Relaxed point defects in Zr3Al3C5 (P63/mmc)

Each is one defect in a periodic cell, named by the atoms that it adds and removes. Nearby atoms may have rearranged, and its site needn't be the most stable one. Unless it was free, the lattice is the bulk crystal's, which may come from another functional.

One interstitial F atom (Al24C40FZr24), relaxed in LDA with the lattice free:
89
Lattice="-3.3152 -5.7428 0.0001 -6.6303 0 0 0 0.0003 -27.3873" pbc="T T T"
Zr -6.635 -5.738 -27.371
Zr -3.32 -5.734 -27.38
Zr -4.974 -2.871 -27.384
Zr -1.665 -2.871 -27.384
C -6.635 -3.827 -26.02
C -3.32 -3.827 -26.019
C -4.977 -0.951 -26.023
C -1.662 -0.951 -26.023
Zr -8.293 -4.779 -24.766
Zr -4.978 -4.779 -24.766
Zr -6.635 -1.915 -24.791
Zr -3.32 -1.915 -24.786
C -4.977 -2.871 -23.289
C -1.663 -2.871 -23.289
C -6.635 -5.735 -23.204
C -3.32 -5.735 -23.206
Al -6.635 -3.788 -22.551
Al -4.979 -0.988 -22.565
Al -1.66 -0.988 -22.565
Al -3.32 -3.79 -22.549
Al -6.635 -5.737 -20.681
Al -3.32 -5.737 -20.672
C -6.635 -3.823 -20.564
C -3.32 -3.823 -20.563
C -4.977 -0.952 -20.571
C -1.662 -0.952 -20.571
Al -4.977 -2.866 -20.442
Al -1.662 -2.866 -20.442
Al -6.635 -3.861 -18.567
Al -3.32 -3.859 -18.566
Al -4.976 -0.917 -18.582
Al -1.664 -0.917 -18.582
C -4.978 -2.863 -17.938
C -1.662 -2.863 -17.938
C -0.005 0 -17.852
C -3.32 0 -17.85
Zr -6.635 -1.907 -16.372
Zr -3.32 -1.906 -16.366
Zr -8.292 -4.787 -16.346
Zr -4.978 -4.787 -16.346
C -6.635 -3.823 -15.112
C -3.32 -3.823 -15.114
C -4.978 -0.956 -15.115
C -1.662 -0.956 -15.115
Zr -4.982 -2.864 -13.757
Zr -1.657 -2.864 -13.757
Zr -0.005 -0.004 -13.752
Zr -6.635 -5.741 -13.736
C -8.292 -4.783 -12.398
C -4.979 -4.783 -12.398
C -6.635 -1.911 -12.408
C -3.32 -1.91 -12.398
Zr -3.32 -3.825 -11.188
Zr -6.635 -3.804 -11.105
Zr -4.996 -0.964 -11.104
Zr -1.644 -0.964 -11.104
C -8.229 -2.831 -9.725
C -5.041 -2.831 -9.725
C -6.635 -0.071 -9.725
C -6.635 -5.74 -9.456
Al -8.364 -4.741 -8.872
Al -4.906 -4.741 -8.872
Al -3.32 -1.994 -8.871
Al -6.635 -1.911 -8.867
F -3.32 -3.826 -8.314
Al -6.635 -5.74 -7.09
C -8.26 -4.801 -6.798
C -5.01 -4.801 -6.798
C -6.635 -1.911 -6.837
C -3.32 -1.874 -6.798
Al -3.32 -5.733 -6.682
Al -4.971 -2.872 -6.682
Al -1.668 -2.872 -6.682
Al -8.229 -4.82 -4.829
Al -5.041 -4.82 -4.829
Al -6.635 -1.911 -4.811
Al -3.32 -1.837 -4.829
C -3.32 -5.736 -4.164
C -4.975 -2.87 -4.164
C -1.665 -2.87 -4.164
C -6.635 -5.739 -3.994
Zr -6.635 -3.832 -2.588
Zr -3.32 -3.825 -2.632
Zr -4.972 -0.951 -2.586
Zr -1.668 -0.951 -2.586
C -8.297 -4.78 -1.353
C -4.973 -4.78 -1.353
C -3.32 -1.917 -1.353
C -6.635 -1.911 -1.345
